Relaxed surfaces of Zr6CN (P-31c)

Miller indices refer to the conventional cell with roughly a = 5.7 Å, c = 10.6 Å. A slab's termination, or an adsorbate's site, needn't be the most stable one. Unless it was free, the lattice is the bulk crystal's, which may come from another functional.

A (2-1-12) slab (10 C, 10 N and 60 Zr atoms), relaxed in r2SCAN:
80
Lattice="9.8988 0 0 0 12.0336 0 0 0 27.5736" pbc="T T F"
Zr 1.758 3.224 8.593
N 0.03 1.879 8.658
Zr 5.159 3.555 8.666
N 4.977 8.022 8.673
Zr 3.441 9.547 8.664
Zr 6.616 9.494 8.701
Zr 9.866 9.653 8.669
Zr 8.417 3.554 8.814
C 1.604 5.267 8.773
Zr 8.349 0.352 9.041
Zr 3.441 6.398 9.042
Zr 1.517 0.244 9.143
Zr 4.866 0.304 9.103
Zr 6.494 6.326 9.083
Zr 9.799 6.467 9.062
C 8.225 10.317 10.008
C 6.668 4.26 10.054
Zr 6.57 2.153 11.009
Zr 8.313 8.25 11.041
Zr 0.102 2.145 11.074
Zr 3.313 2.141 11.099
Zr 1.651 8.249 11.055
Zr 4.888 8.214 11.079
N 0.015 6.613 11.248
N 4.95 0.548 11.272
Zr 1.543 4.917 11.332
Zr 6.605 11.037 11.422
Zr 5.031 4.957 11.532
Zr 8.235 5.051 11.48
Zr 3.384 10.97 11.521
Zr 9.799 10.994 11.545
C 1.652 2.934 12.531
C 3.291 8.912 12.547
Zr 1.587 0.845 13.538
Zr 5.031 0.87 13.509
Zr 3.355 6.846 13.518
Zr 9.828 6.855 13.507
Zr 8.262 0.811 13.672
Zr 6.611 6.802 13.685
N 4.949 5.248 13.787
N 0 11.265 13.787
Zr 3.288 3.694 13.889
Zr 1.637 9.685 13.902
Zr 8.312 9.651 14.035
Zr 0.07 3.641 14.066
Zr 6.543 3.65 14.055
Zr 4.868 9.626 14.064
C 6.608 1.584 15.026
C 8.247 7.562 15.042
Zr 4.868 5.539 16.041
Zr 0.1 11.535 16.029
Zr 1.664 5.445 16.094
Zr 6.514 11.559 16.053
Zr 8.356 5.579 16.242
Zr 3.294 11.492 16.152
N 9.884 3.883 16.326
N 4.949 9.948 16.301
Zr 1.586 2.246 16.533
Zr 8.248 2.247 16.518
Zr 5.01 2.282 16.494
Zr 6.586 8.355 16.475
Zr 9.797 8.351 16.5
Zr 3.329 8.343 16.565
C 3.231 6.236 17.52
C 1.674 0.179 17.566
Zr 8.381 10.252 18.431
Zr 0.1 4.029 18.512
Zr 6.458 4.098 18.531
Zr 3.405 4.17 18.491
Zr 1.55 10.144 18.533
Zr 5.033 10.192 18.471
C 8.294 5.229 18.8
Zr 1.482 6.942 18.76
Zr 0.033 0.843 18.904
Zr 6.458 0.949 18.909
Zr 3.283 1.002 18.873
N 4.922 2.474 18.9
Zr 4.739 6.941 18.907
N 9.869 8.617 18.915
Zr 8.141 7.272 18.981

A (2-1-12) slab (10 C, 10 N and 60 Zr atoms), relaxed in r2SCAN with the first 32 atoms held:
80
Lattice="9.8988 0 0 0 12.0336 0 0 0 26.5752" pbc="T T F"
C 6.599 4.275 11.531
C 8.249 10.292 11.531
Zr 0.075 2.216 12.529
Zr 6.52 2.212 12.536
Zr 4.874 8.232 12.529
Zr 8.328 8.229 12.536
Zr 3.304 2.15 12.65
Zr 1.646 8.167 12.65
N 4.949 0.588 12.788
N 0 6.605 12.788
Zr 8.253 5.043 12.927
Zr 6.595 11.06 12.927
Zr 1.57 4.981 13.041
Zr 5.024 4.978 13.047
Zr 3.379 10.998 13.041
Zr 9.824 10.995 13.047
C 1.65 2.918 14.046
C 3.3 8.935 14.046
Zr 5.024 0.858 15.044
Zr 9.824 6.875 15.044
Zr 1.57 0.855 15.051
Zr 3.379 6.872 15.051
Zr 8.253 0.793 15.165
Zr 6.595 6.81 15.165
N 4.949 5.248 15.303
N 0 11.265 15.303
Zr 3.304 3.686 15.441
Zr 1.646 9.703 15.441
Zr 0.075 3.621 15.562
Zr 6.52 3.624 15.556
Zr 4.874 9.638 15.562
Zr 8.328 9.641 15.556
N 4.97 3.337 7.675
Zr 3.326 4.864 7.714
Zr 6.495 4.879 7.658
Zr 0.038 4.973 7.675
N 9.878 9.354 7.675
Zr 1.623 10.881 7.714
Zr 8.353 10.896 7.658
Zr 4.911 10.99 7.675
Zr 3.435 1.686 8.063
Zr 6.478 1.721 8.1
Zr 9.863 1.67 8.101
Zr 1.515 7.703 8.063
Zr 4.985 7.687 8.101
Zr 8.37 7.738 8.1
C 1.665 5.638 9.014
C 3.284 11.655 9.014
Zr 1.575 3.542 9.998
Zr 3.375 9.559 9.998
Zr 8.238 3.532 10.074
Zr 5.027 3.556 10.069
Zr 6.61 9.549 10.074
Zr 9.821 9.573 10.069
N 9.887 1.919 10.272
N 4.962 7.936 10.272
Zr 1.671 0.373 10.428
Zr 3.278 6.39 10.428
Zr 4.884 0.31 10.532
Zr 8.326 0.311 10.496
Zr 0.065 6.327 10.532
Zr 6.522 6.328 10.496
C 6.634 1.545 16.552
C 8.214 7.561 16.552
Zr 4.969 5.399 17.517
Zr 1.491 5.516 17.483
Zr 8.328 5.482 17.527
Zr 9.879 11.416 17.517
Zr 3.458 11.532 17.483
Zr 6.52 11.499 17.527
Zr 8.314 2.289 17.845
Zr 6.534 8.306 17.845
Zr 5.076 2.216 17.897
Zr 9.772 8.233 17.897
C 1.655 0.529 17.99
Zr 1.7 2.565 17.979
N 9.847 3.881 17.963
C 3.295 6.545 17.99
Zr 3.25 8.582 17.979
N 5.001 9.898 17.963

A (11-22) slab (10 C, 10 N and 60 Zr atoms), relaxed in r2SCAN:
80
Lattice="9.8988 0 0 0 12.0336 0 0 0 27.5736" pbc="T T F"
Zr 0.004 2.292 8.56
C 8.175 3.748 8.611
Zr 4.997 8.146 8.623
Zr 3.383 2.015 8.75
Zr 6.592 2.173 8.742
Zr 1.64 7.968 8.727
Zr 8.265 8.153 8.711
C 6.582 9.634 8.653
N 0.025 0.291 8.804
Zr 6.673 5.325 9.042
Zr 8.121 11.282 9.018
Zr 3.275 5.262 9.081
Zr 9.743 5.397 9.053
Zr 1.725 11.211 9.058
Zr 5.071 11.36 9.058
N 9.892 7.376 10.049
N 4.969 1.355 10.051
Zr 8.352 3.434 11.042
Zr 1.647 3.44 11.088
Zr 4.877 3.407 11.055
Zr 0.071 9.369 11.077
Zr 6.494 9.415 11.061
Zr 3.31 9.454 11.137
Zr 0.077 0.73 11.322
C 3.288 5.065 11.283
C 1.631 11.07 11.265
Zr 3.321 0.607 11.432
Zr 1.632 6.618 11.438
Zr 6.539 0.68 11.514
Zr 4.852 6.725 11.484
Zr 8.293 6.708 11.522
N 0.013 2.691 12.503
N 4.946 8.743 12.555
Zr 9.821 4.723 13.55
Zr 3.364 4.749 13.552
Zr 6.589 4.817 13.645
Zr 1.551 10.813 13.555
Zr 5.022 10.77 13.566
Zr 8.284 10.851 13.681
C 6.615 0.384 13.787
C 8.262 6.401 13.787
Zr 8.284 1.951 13.893
Zr 6.589 7.985 13.929
Zr 1.551 1.989 14.019
Zr 5.022 2.032 14.007
Zr 3.364 8.054 14.021
Zr 9.821 8.08 14.024
N 4.946 4.06 15.019
N 0.013 10.111 15.071
Zr 6.539 0.089 16.059
Zr 3.321 0.162 16.142
Zr 4.852 6.077 16.089
Zr 8.293 6.094 16.052
Zr 1.632 6.185 16.135
Zr 0.077 0.039 16.252
C 1.631 1.732 16.309
C 3.288 7.738 16.291
Zr 3.31 3.349 16.436
Zr 0.071 3.433 16.496
Zr 6.494 3.387 16.512
Zr 1.647 9.362 16.486
Zr 4.877 9.395 16.518
Zr 8.352 9.369 16.532
N 9.892 5.427 17.525
N 4.969 11.448 17.523
Zr 5.071 1.442 18.516
Zr 1.725 1.592 18.515
Zr 9.743 7.406 18.521
Zr 3.275 7.54 18.493
Zr 6.673 7.478 18.532
Zr 8.121 1.52 18.556
N 0.025 0.478 18.769
Zr 1.64 4.835 18.846
Zr 6.592 10.629 18.831
Zr 3.383 10.787 18.824
C 6.582 3.168 18.921
Zr 8.265 4.649 18.862
Zr 4.997 4.656 18.95
C 8.175 9.054 18.962
Zr 0.004 10.51 19.013

A (10-10) slab (6 C, 6 N and 36 Zr atoms), relaxed in r2SCAN:
48
Lattice="5.7151 0 0 0 10.5899 0 0 0 29.8483" pbc="T T F"
Zr 3.837 3.609 7.552
Zr 1.68 1.453 7.697
N 4.908 4.892 8.65
Zr 4.693 1.089 9.111
Zr 1.044 4.039 9.144
C 2.899 2.588 9.166
Zr 4.53 6.857 9.175
Zr 1.266 9.223 9.243
C 0.053 8.013 10.64
Zr 3.844 4.096 10.679
Zr 1.968 1.304 10.815
Zr 1.924 6.629 10.921
Zr 3.877 9.35 10.955
Zr 4.771 6.675 12.318
N 2.94 5.322 12.436
Zr 1.044 9.292 12.355
N 2.887 0.047 12.524
Zr 4.742 1.378 12.52
Zr 1.093 4.004 12.51
Zr 1.906 1.338 14.043
Zr 3.919 4.035 13.968
C 0.049 2.683 14.092
Zr 2.033 6.655 14.083
Zr 3.819 9.31 14.116
Zr 0.961 4.015 15.732
Zr 4.891 1.36 15.766
Zr 4.763 6.633 15.806
C 2.907 7.978 15.756
Zr 1.061 9.33 15.88
N 0.029 5.342 17.324
Zr 1.884 6.673 17.329
Zr 3.951 9.299 17.339
N 0.083 0.027 17.413
Zr 1.913 1.38 17.53
Zr 3.902 3.997 17.493
Zr 4.781 1.334 18.927
Zr 1.019 4.055 18.893
Zr 4.825 6.599 19.034
C 2.911 2.718 19.208
Zr 0.987 9.391 19.17
Zr 4.123 3.928 20.606
Zr 1.672 1.562 20.673
Zr 1.835 6.384 20.737
C 0.041 7.883 20.682
Zr 3.902 9.333 20.705
N 2.051 10.187 21.198
Zr 4.538 6.748 22.151
Zr 0.98 8.904 22.296

A (0001) slab (4 C, 4 N and 24 Zr atoms), relaxed in r2SCAN:
32
Lattice="5.7151 0 0 0 9.8988 0 0 0 25.5899" pbc="T T F"
N 5.693 0.009 7.938
Zr 4.846 1.679 8.755
Zr 4.867 4.867 8.837
Zr 4.732 8.294 8.754
Zr 1.828 9.865 8.839
Zr 1.836 3.33 8.944
Zr 1.905 6.648 8.93
C 2.891 8.241 10.124
C 5.683 3.313 10.183
Zr 0.866 1.644 11.452
Zr 3.831 3.377 11.486
Zr 0.995 4.898 11.497
Zr 3.729 6.585 11.485
Zr 0.983 8.317 11.458
Zr 3.871 9.82 11.453
N 2.84 4.955 12.804
N 0.018 9.894 12.785
Zr 1.862 0.051 14.093
Zr 4.742 1.573 14.104
Zr 1.992 3.305 14.137
Zr 4.701 5.028 14.137
Zr 1.875 6.531 14.132
Zr 4.844 8.263 14.105
C 2.89 1.636 15.407
C 5.682 6.607 15.466
Zr 1.021 1.62 16.646
Zr 0.953 8.2 16.66
Zr 3.705 0.082 16.753
Zr 3.727 3.271 16.835
Zr 1.03 4.983 16.751
Zr 3.84 6.554 16.836
N 2.88 4.94 17.652

A (10-11) slab (12 C, 12 N and 72 Zr atoms), relaxed in r2SCAN with the first 34 atoms held:
96
Lattice="5.7151 0 0 0 23.3789 0 0 0 28.4516" pbc="T T F"
Zr 3.858 4.248 11.984
Zr 1.001 15.938 11.984
Zr 4.852 1.095 12.409
Zr 1.994 12.784 12.409
N 0 5.403 12.606
N 2.858 17.092 12.606
Zr 0.863 9.71 12.803
Zr 3.721 21.4 12.803
Zr 1.857 6.557 13.228
Zr 4.714 18.246 13.228
Zr 0.863 3.52 13.543
Zr 3.721 15.209 13.543
Zr 1.864 0.361 13.98
Zr 4.722 12.05 13.98
Zr 3.858 8.982 14.362
Zr 1.001 20.671 14.362
C 0 1.607 14.474
C 2.858 13.296 14.474
Zr 4.722 5.924 14.583
Zr 1.864 17.613 14.583
N 0 10.199 14.848
N 2.858 21.889 14.848
Zr 3.851 2.786 15.113
Zr 0.993 14.475 15.113
C 2.858 7.102 15.222
C 0 18.792 15.222
Zr 1.857 11.417 15.334
Zr 4.714 23.107 15.334
Zr 0.993 8.349 15.717
Zr 3.851 20.038 15.717
Zr 1.994 5.19 16.154
Zr 4.852 16.879 16.154
Zr 1.001 2.153 16.468
Zr 3.858 13.842 16.468
Zr 1.257 6.58 7.717
Zr 1.824 3.386 8.112
Zr 4.641 14.96 8.147
N 2.998 7.359 8.282
Zr 1.026 0.262 8.493
Zr 3.878 11.904 8.503
Zr 4.623 8.677 8.792
Zr 2.018 20.583 8.799
Zr 1.233 17.081 9.046
Zr 3.878 5.565 9.078
N 0.808 19.069 9.318
Zr 4.743 2.467 9.526
Zr 1.904 14.107 9.522
Zr 0.946 11.056 9.9
C 0.009 15.39 9.926
Zr 3.861 22.781 9.917
C 2.876 3.732 9.954
Zr 1.85 8.033 10.197
Zr 4.717 19.661 10.152
N 0.006 0.634 10.34
N 2.851 12.269 10.35
Zr 0.99 4.939 10.625
C 5.694 9.198 10.71
Zr 3.835 16.544 10.675
C 2.831 20.911 10.755
Zr 1.881 1.877 10.873
Zr 4.745 13.519 10.898
Zr 3.832 10.449 11.248
Zr 0.994 22.221 11.275
Zr 1.927 18.92 11.539
Zr 4.849 7.28 11.676
Zr 4.797 10.665 16.903
Zr 1.944 22.367 16.872
N 2.871 3.302 17.069
N 0.007 15.013 17.07
Zr 3.758 7.611 17.266
Zr 0.834 19.305 17.254
Zr 4.719 4.425 17.669
Zr 1.875 16.109 17.67
Zr 3.699 1.412 18.039
Zr 0.85 13.124 18.025
Zr 1.811 9.861 18.485
Zr 4.743 21.621 18.488
Zr 0.921 6.883 18.898
Zr 3.782 18.638 18.873
C 5.651 11.176 19
C 2.885 22.829 19.035
Zr 1.938 3.859 19.069
Zr 4.796 15.568 19.07
N 2.801 7.986 19.348
Zr 1.124 0.672 19.388
Zr 3.777 12.477 19.433
N 5.668 19.728 19.386
C 2.9 16.707 19.735
Zr 1.758 20.991 19.709
C 0.026 4.973 19.772
Zr 4.48 9.384 19.776
Zr 3.859 6.206 20.046
Zr 1.021 17.918 20.054
Zr 4.755 3.252 20.479
Zr 1.918 14.918 20.507
Zr 1.024 11.663 20.743

A (11-23) slab (10 C, 10 N and 60 Zr atoms), relaxed in r2SCAN with the first 32 atoms held:
80
Lattice="9.8988 0 0 -4.9494 13.6248 0 0 0 25.7209" pbc="T T F"
Zr 3.304 13.151 10.832
Zr -3.379 13.232 10.933
Zr 0.075 13.237 10.938
C 1.65 11.567 11.003
Zr -3.379 9.902 11.073
Zr 0.075 9.897 11.067
Zr 3.304 9.984 11.174
N 4.949 1.798 11.558
Zr 1.646 7.237 11.942
Zr -1.57 7.319 12.043
Zr 4.874 7.324 12.049
C 3.3 5.654 12.113
Zr 4.874 3.984 12.177
Zr 8.328 3.988 12.183
Zr 1.646 4.07 12.284
N 4.949 9.509 12.668
Zr 3.304 1.324 13.053
Zr 0.075 1.41 13.159
Zr 6.52 1.406 13.154
C -3.3 13.365 13.224
Zr 1.57 11.7 13.294
Zr 5.024 11.695 13.288
Zr -1.646 11.782 13.395
N 0 3.596 13.779
Zr 6.595 9.035 14.163
C -1.65 7.452 14.334
Zr -0.075 9.122 14.27
Zr 3.379 9.117 14.264
Zr -0.075 5.782 14.398
Zr 3.379 5.786 14.404
Zr 6.595 5.868 14.505
N 0 11.307 14.889
C 3.333 2.072 7.581
Zr 1.779 3.566 7.725
Zr 4.813 3.899 7.731
Zr 4.905 0.548 7.848
Zr 8.222 3.726 7.825
Zr 8.315 0.432 7.919
Zr 1.652 0.512 7.907
N 4.94 5.939 8.481
C -3.277 9.706 8.64
Zr -1.761 11.379 8.746
Zr 5.051 8.066 8.772
Zr 1.64 11.406 8.801
Zr 5.073 11.444 8.757
Zr 1.595 8.121 9.038
Zr -1.634 8.219 8.976
N 0.009 0.003 9.346
Zr -0.062 5.523 9.839
Zr 3.273 5.512 9.834
Zr 6.624 5.522 9.765
C 8.234 3.863 9.93
Zr -0.044 2.201 9.963
Zr 3.408 2.203 9.996
Zr 6.57 2.246 10.003
N -0.005 7.714 10.423
Zr 8.256 3.133 15.318
Zr 4.982 3.158 15.35
C 6.622 1.515 15.401
Zr 1.526 3.164 15.36
Zr -3.249 13.512 15.495
Zr 0.073 13.493 15.488
Zr 3.286 13.483 15.558
N 4.91 5.369 15.972
Zr 1.646 10.812 16.347
Zr -1.564 10.932 16.319
Zr 4.803 7.563 16.586
Zr -1.71 7.665 16.56
Zr 1.725 7.658 16.601
Zr 4.902 10.908 16.551
C 3.295 9.348 16.706
N 4.986 13.035 16.826
N -0.031 6.682 17.168
Zr 3.272 4.825 17.381
Zr 6.432 4.881 17.412
Zr 6.68 1.623 17.518
Zr -0.078 4.692 17.549
Zr 0.152 1.428 17.61
Zr 3.24 1.823 17.632
C 1.651 3.247 17.817

A (11-24) slab (12 C, 12 N and 72 Zr atoms), relaxed in r2SCAN:
96
Lattice="9.8988 0 0 0 15.5819 0 0 0 25.5004" pbc="T T F"
Zr 6.715 1.153 7.71
Zr 9.742 1.549 7.707
C 1.608 7.453 7.744
Zr 3.184 8.944 7.71
Zr 0.156 9.34 7.707
C 8.291 15.244 7.744
Zr 3.272 1.444 7.804
Zr 6.627 9.235 7.804
Zr 0.027 5.868 8.12
Zr 9.872 13.659 8.12
N 9.84 3.697 8.188
N 0.059 11.488 8.188
Zr 3.27 5.987 8.329
Zr 6.435 5.98 8.35
Zr 3.464 13.771 8.35
Zr 6.629 13.778 8.329
Zr 1.644 3.442 9.484
Zr 8.158 3.439 9.535
Zr 1.741 11.23 9.535
Zr 8.255 11.233 9.484
Zr 4.861 3.477 9.563
Zr 5.038 11.268 9.563
N 4.888 5.741 9.832
N 5.011 13.532 9.832
C 3.279 1.83 9.886
C 6.62 9.621 9.886
Zr 8.398 0.139 10.132
Zr 1.666 0.186 10.127
Zr 4.945 0.22 10.141
Zr 1.501 7.93 10.132
Zr 4.954 8.01 10.141
Zr 8.233 7.977 10.127
Zr 6.553 5.471 11.396
Zr 3.346 13.262 11.396
Zr 3.355 5.545 11.486
Zr 9.788 5.553 11.481
Zr 0.111 13.344 11.481
Zr 6.543 13.336 11.486
N 0.032 0.009 11.757
C 8.227 3.913 11.775
N 9.867 7.8 11.757
C 1.672 11.704 11.775
Zr 9.803 2.253 12.043
Zr 0.096 10.044 12.043
Zr 3.373 2.243 12.11
Zr 6.526 10.034 12.11
Zr 6.588 2.356 12.183
Zr 3.311 10.147 12.183
Zr 1.639 7.531 13.318
Zr 8.26 15.322 13.318
Zr 8.323 7.645 13.391
Zr 1.576 15.435 13.391
Zr 4.854 7.634 13.457
Zr 5.045 15.425 13.457
N 4.917 2.088 13.743
C 3.277 5.974 13.726
N 4.981 9.879 13.743
C 6.621 13.765 13.726
Zr 4.838 4.334 14.02
Zr 8.305 4.342 14.014
Zr 1.594 12.133 14.014
Zr 5.061 12.125 14.02
Zr 1.603 4.416 14.104
Zr 8.296 12.207 14.104
Zr 0.005 1.877 15.359
Zr 3.283 1.91 15.374
Zr 6.45 1.957 15.369
Zr 3.449 9.748 15.369
Zr 6.616 9.701 15.374
Zr 9.894 9.668 15.359
C 1.671 0.267 15.614
C 8.228 8.058 15.614
N 9.838 4.147 15.668
N 0.061 11.937 15.668
Zr 9.811 6.41 15.937
Zr 0.088 14.201 15.937
Zr 3.209 6.448 15.965
Zr 6.594 6.445 16.016
Zr 3.305 14.236 16.016
Zr 6.69 14.239 15.965
Zr 1.486 3.907 17.15
Zr 8.22 3.9 17.172
Zr 1.679 11.691 17.172
Zr 8.413 11.698 17.15
N 4.89 6.19 17.313
N 5.008 13.981 17.313
Zr 4.976 4.019 17.38
Zr 4.922 11.81 17.38
Zr 1.677 0.652 17.697
Zr 8.221 8.443 17.697
Zr 5.106 0.547 17.793
Zr 8.133 0.943 17.79
C 6.557 2.434 17.757
Zr 4.793 8.338 17.793
Zr 1.765 8.734 17.79
C 3.342 10.225 17.757

A (11-23) slab (20 C, 20 N and 120 Zr atoms), relaxed in r2SCAN:
160
Lattice="14.496 0 0 6.7596 18.608 0 0 0 26.1051" pbc="T T F"
C 13.811 14.23 7.902
C 10.398 5.032 7.978
Zr 11.256 3.052 8.137
Zr 12.63 5.79 8.139
Zr 14.66 12.275 8.147
Zr 16.036 15.048 8.109
Zr 13.025 16.355 8.1
Zr 9.501 7.028 8.217
Zr 17.003 18.334 8.222
Zr 7.213 1.03 8.31
Zr 8.347 4.02 8.296
Zr 13.624 9.044 8.273
Zr 10.541 10.267 8.317
Zr 11.775 13.257 8.316
N 11.205 17.01 8.734
N 14.565 5.226 8.926
N 17.934 14.496 8.913
C 4.118 5.559 8.986
C 7.462 14.821 8.967
Zr 4.014 0.378 9.114
Zr 5.276 3.533 9.12
Zr 2.094 4.562 9.138
Zr 6.183 6.434 9.09
Zr 8.642 12.78 9.105
Zr 5.458 13.847 9.143
Zr 9.571 15.71 9.092
Zr 7.425 9.607 9.165
Zr 0.858 1.314 9.404
Zr 3.26 7.599 9.396
Zr 6.637 16.872 9.365
Zr 4.27 10.601 9.452
N 7.288 2.676 9.723
N 10.67 11.93 9.715
Zr 14.732 6.934 10.235
Zr 18.104 16.236 10.2
Zr 12.415 0.672 10.263
Zr 13.584 3.802 10.274
Zr 15.8 9.968 10.301
Zr 16.965 13.091 10.295
Zr 13.93 14.349 10.348
Zr 15.025 17.326 10.349
C 17.095 18.327 10.339
Zr 9.329 1.825 10.353
Zr 10.534 5.068 10.396
Zr 11.632 8.029 10.396
C 13.714 9.015 10.39
Zr 12.703 11.117 10.397
N 21.24 18.573 10.827
N 3.38 9.27 10.878
Zr 11.997 16.794 11.059
Zr 6.255 1.281 11.191
Zr 8.632 7.48 11.234
Zr 9.632 10.554 11.208
C 4.193 0.237 11.306
Zr 7.424 4.307 11.273
Zr 10.782 13.561 11.27
Zr 4.222 5.359 11.419
C 7.587 9.53 11.36
Zr 7.6 14.642 11.405
Zr 8.815 17.919 11.45
Zr 3.185 2.343 11.462
Zr 5.478 8.585 11.46
Zr 6.576 11.619 11.472
N 14.011 15.975 11.892
N 10.668 6.67 11.956
Zr 14.617 1.666 12.381
Zr 18.003 10.959 12.429
Zr 15.812 4.695 12.496
Zr 16.978 7.965 12.509
Zr 19.197 13.992 12.483
Zr 20.36 17.255 12.46
C 13.725 3.776 12.561
Zr 12.678 5.819 12.595
C 17.108 13.075 12.576
Zr 16.044 15.124 12.571
Zr 17.212 18.39 12.605
Zr 11.647 2.773 12.672
Zr 13.862 9.092 12.657
Zr 15.042 12.061 12.73
N 3.38 4.038 13.053
N 6.76 13.342 13.053
Zr 9.609 5.303 13.433
Zr 12.973 14.624 13.375
Zr 14.154 17.592 13.448
Zr 8.577 2.257 13.51
C 7.531 4.3 13.545
Zr 10.803 8.294 13.5
Zr 11.971 11.56 13.534
C 10.907 13.609 13.529
Zr 4.277 0.112 13.596
Zr 5.443 3.381 13.609
Zr 7.655 9.43 13.645
Zr 8.818 12.692 13.622
Zr 6.639 6.411 13.725
Zr 10.012 15.725 13.676
N 10.587 1.406 14.149
N 14.004 10.709 14.213
Zr 3.575 5.734 14.644
Zr 6.943 15.065 14.633
Zr 8.041 18.099 14.645
Zr 2.537 2.717 14.686
Zr 4.704 8.765 14.655
Zr 5.919 12.042 14.7
C 20.428 17.154 14.745
Zr 13.832 3.77 14.832
C 17.063 7.839 14.799
Zr 17.233 13.123 14.835
Zr 12.624 0.596 14.871
Zr 15.001 6.795 14.915
Zr 18.384 16.131 14.897
Zr 16.019 9.89 15.046
N 10.139 17.414 15.227
N 6.775 8.111 15.278
Zr 9.623 0.047 15.709
Zr 10.722 3.008 15.709
Zr 15.312 15.567 15.708
C 14.301 17.67 15.715
Zr 7.672 4.274 15.831
Zr 11.926 6.251 15.752
Zr 8.841 7.404 15.842
C 10.92 8.358 15.766
Zr 12.99 9.358 15.756
Zr 14.085 12.335 15.757
Zr 11.05 13.594 15.81
Zr 12.216 16.716 15.805
Zr 6.523 1.142 15.87
Zr 9.911 10.448 15.905
N 13.968 5.401 16.382
N 17.345 14.754 16.39
Zr 3.5 0.477 16.709
Zr 5.902 6.763 16.701
Zr 6.882 9.813 16.74
Zr 9.249 16.083 16.653
Zr 20.59 17.077 16.94
Zr 15.073 1.642 17.016
Zr 4.666 3.514 16.967
Zr 15.979 4.544 16.985
Zr 17.242 7.698 16.991
Zr 18.444 10.974 17.013
Zr 8.061 12.837 16.963
Zr 19.373 13.904 17
C 2.642 2.517 17.119
C 6.058 11.864 17.138
N 6.69 2.85 17.179
N 10.081 12.188 17.192
N 16.81 9.674 17.371
Zr 12.909 4.056 17.809
Zr 14.042 7.046 17.796
Zr 16.24 13.427 17.789
Zr 17.474 16.417 17.788
Zr 14.391 17.64 17.832
Zr 11.754 1.049 17.888
Zr 11.012 8.35 17.883
Zr 8.626 2.286 17.966
Zr 10 5.024 17.968
Zr 14.99 10.33 18.006
Zr 11.979 11.636 17.996
Zr 13.355 14.409 17.958
C 10.857 3.044 18.127
C 14.204 12.454 18.203
